Relaxed surfaces of NiSb (P63/mmc)

Miller indices refer to the conventional cell with roughly a = 3.9 Å, c = 5.1 Å. A slab's termination, or an adsorbate's site, needn't be the most stable one. Unless it was free, the lattice is the bulk crystal's, which may come from another functional.

A (20-21) slab (20 Ni and 20 Sb atoms), relaxed in RPBE:
40
Lattice="4.0067 0 0 0 21.9644 0 0 0 22.5105" pbc="T T F"
Sb 2.003 4.063 7.309
Sb 0 14.942 7.415
Sb 2.003 0.825 7.85
Ni 0 2.587 8.059
Ni 2.003 13.412 8.229
Ni 0 4.981 8.826
Sb 0 11.876 8.759
Sb 0 19.807 8.768
Sb 2.003 8.897 8.919
Ni 2.003 15.866 8.876
Ni 0 0.435 9.428
Ni 2.003 18.352 9.726
Ni 0 7.424 9.812
Sb 2.003 5.817 10.137
Sb 0 16.763 10.214
Ni 2.003 20.823 10.299
Ni 0 9.885 10.474
Sb 0 2.964 10.557
Sb 2.003 14.009 10.661
Ni 2.003 1.315 11.103
Ni 0 12.417 11.407
Sb 0 21.687 11.85
Ni 2.003 3.847 12.037
Sb 2.003 10.768 11.954
Ni 0 14.874 12.211
Sb 2.003 18.933 12.297
Sb 0 7.915 12.373
Ni 2.003 6.309 12.699
Ni 0 17.345 12.785
Ni 2.003 13.297 13.082
Sb 0 4.835 13.591
Ni 0 19.83 13.634
Ni 2.003 8.751 13.684
Sb 2.003 15.889 13.743
Sb 2.003 1.857 13.752
Ni 0 0.321 14.281
Ni 2.003 11.145 14.452
Sb 0 12.907 14.661
Sb 2.003 20.754 15.096
Sb 0 9.67 15.202

A (20-21) slab with H added as an adsorbate (1 H, 40 Ni and 40 Sb atoms), relaxed in RPBE with the first 46 atoms held:
81
Lattice="8.0135 0 0 0 21.9644 0 0 0 22.5105" pbc="T T F"
Sb 2.003 4.063 6.059
Sb 6.01 4.063 6.059
Sb 0 14.942 6.165
Sb 4.007 14.942 6.165
Sb 2.003 0.825 6.6
Sb 6.01 0.825 6.6
Ni 0 2.587 6.809
Ni 4.007 2.587 6.809
Ni 2.003 13.412 6.979
Ni 6.01 13.412 6.979
Sb 0 11.876 7.509
Sb 4.007 11.876 7.509
Sb 0 19.807 7.518
Sb 4.007 19.807 7.518
Ni 0 4.981 7.576
Ni 4.007 4.981 7.576
Ni 2.003 15.866 7.626
Ni 6.01 15.866 7.626
Sb 2.003 8.897 7.669
Sb 6.01 8.897 7.669
Ni 0 0.435 8.178
Ni 4.007 0.435 8.178
Ni 2.003 18.352 8.476
Ni 6.01 18.352 8.476
Ni 0 7.424 8.562
Ni 4.007 7.424 8.562
Sb 2.003 5.817 8.887
Sb 6.01 5.817 8.887
Sb 0 16.763 8.964
Sb 4.007 16.763 8.964
Ni 2.003 20.823 9.049
Ni 6.01 20.823 9.049
Ni 0 9.885 9.224
Ni 4.007 9.885 9.224
Sb 0 2.964 9.307
Sb 4.007 2.964 9.307
Sb 2.003 14.009 9.411
Sb 6.01 14.009 9.411
Ni 2.003 1.315 9.853
Ni 6.01 1.315 9.853
Ni 0 12.417 10.157
Ni 4.007 12.417 10.157
Sb 0 21.687 10.6
Sb 4.007 21.687 10.6
Sb 2.003 10.768 10.704
Sb 6.01 10.768 10.704
Ni 2 3.85 10.782
Ni 6.013 3.85 10.782
Ni 4.007 14.869 10.941
Ni 0 14.909 10.952
Sb 2.027 18.944 11.013
Sb 5.987 18.944 11.013
Sb 0 7.916 11.122
Sb 4.007 7.913 11.124
Ni 2.003 6.31 11.448
Ni 6.011 6.31 11.448
Ni 4.007 17.339 11.537
Ni 0 17.36 11.663
Ni 1.997 13.301 11.829
Ni 6.017 13.301 11.829
Sb 0 4.835 12.343
Sb 4.007 4.842 12.334
Ni 2.004 8.754 12.432
Ni 6.01 8.754 12.432
Ni 0 19.788 12.436
Ni 4.007 19.843 12.391
Sb 1.994 1.862 12.502
Sb 6.02 1.862 12.502
Sb 2.032 15.867 12.511
Sb 5.982 15.867 12.511
Ni 0 0.301 13.027
Ni 4.007 0.345 13.022
H 0 18.267 13.02
Ni 2.003 11.149 13.2
Ni 6.01 11.149 13.2
Sb 0 12.902 13.412
Sb 4.007 12.905 13.4
Sb 2.02 20.786 13.861
Sb 5.994 20.786 13.861
Sb 0 9.672 13.952
Sb 4.007 9.672 13.952

A (20-21) slab with H added as an adsorbate (1 H, 40 Ni and 40 Sb atoms), relaxed in RPBE with the first 46 atoms held:
81
Lattice="8.0135 0 0 0 21.9644 0 0 0 22.5105" pbc="T T F"
Sb 2.003 4.063 6.059
Sb 6.01 4.063 6.059
Sb 0 14.942 6.165
Sb 4.007 14.942 6.165
Sb 2.003 0.825 6.6
Sb 6.01 0.825 6.6
Ni 0 2.587 6.809
Ni 4.007 2.587 6.809
Ni 2.003 13.412 6.979
Ni 6.01 13.412 6.979
Sb 0 11.876 7.509
Sb 4.007 11.876 7.509
Sb 0 19.807 7.518
Sb 4.007 19.807 7.518
Ni 0 4.981 7.576
Ni 4.007 4.981 7.576
Ni 2.003 15.866 7.626
Ni 6.01 15.866 7.626
Sb 2.003 8.897 7.669
Sb 6.01 8.897 7.669
Ni 0 0.435 8.178
Ni 4.007 0.435 8.178
Ni 2.003 18.352 8.476
Ni 6.01 18.352 8.476
Ni 0 7.424 8.562
Ni 4.007 7.424 8.562
Sb 2.003 5.817 8.887
Sb 6.01 5.817 8.887
Sb 0 16.763 8.964
Sb 4.007 16.763 8.964
Ni 2.003 20.823 9.049
Ni 6.01 20.823 9.049
Ni 0 9.885 9.224
Ni 4.007 9.885 9.224
Sb 0 2.964 9.307
Sb 4.007 2.964 9.307
Sb 2.003 14.009 9.411
Sb 6.01 14.009 9.411
Ni 2.003 1.315 9.853
Ni 6.01 1.315 9.853
Ni 0 12.417 10.157
Ni 4.007 12.417 10.157
Sb 0 21.687 10.6
Sb 4.007 21.687 10.6
Sb 2.003 10.768 10.704
Sb 6.01 10.768 10.704
Ni 2 3.846 10.782
Ni 6.013 3.847 10.782
Ni 0 14.873 10.952
Ni 4.007 14.872 10.952
Sb 1.996 18.917 11.037
Sb 6.017 18.917 11.037
Sb 0 7.91 11.124
Sb 4.007 7.908 11.124
Ni 2.002 6.305 11.452
Ni 6.012 6.305 11.452
Ni 0 17.338 11.536
Ni 4.007 17.336 11.529
Ni 2.003 13.3 11.832
Ni 6.011 13.3 11.832
Sb 0 4.837 12.343
Sb 4.007 4.832 12.34
Ni 2.004 8.751 12.432
Ni 6.01 8.751 12.432
Ni 0 19.827 12.375
Ni 4.007 19.807 12.355
Sb 2.041 1.84 12.481
Sb 5.972 1.841 12.481
Sb 2.004 15.891 12.495
Sb 6.01 15.891 12.495
Ni 4.007 0.276 13.046
Ni 0 0.32 13.108
Ni 2.002 11.146 13.201
Ni 6.011 11.146 13.201
Sb 0 12.907 13.406
Sb 4.007 12.905 13.404
Sb 2.001 20.729 13.846
Sb 6.012 20.728 13.847
Sb 0 9.669 13.952
Sb 4.007 9.672 13.951
H 8.012 1.015 14.427
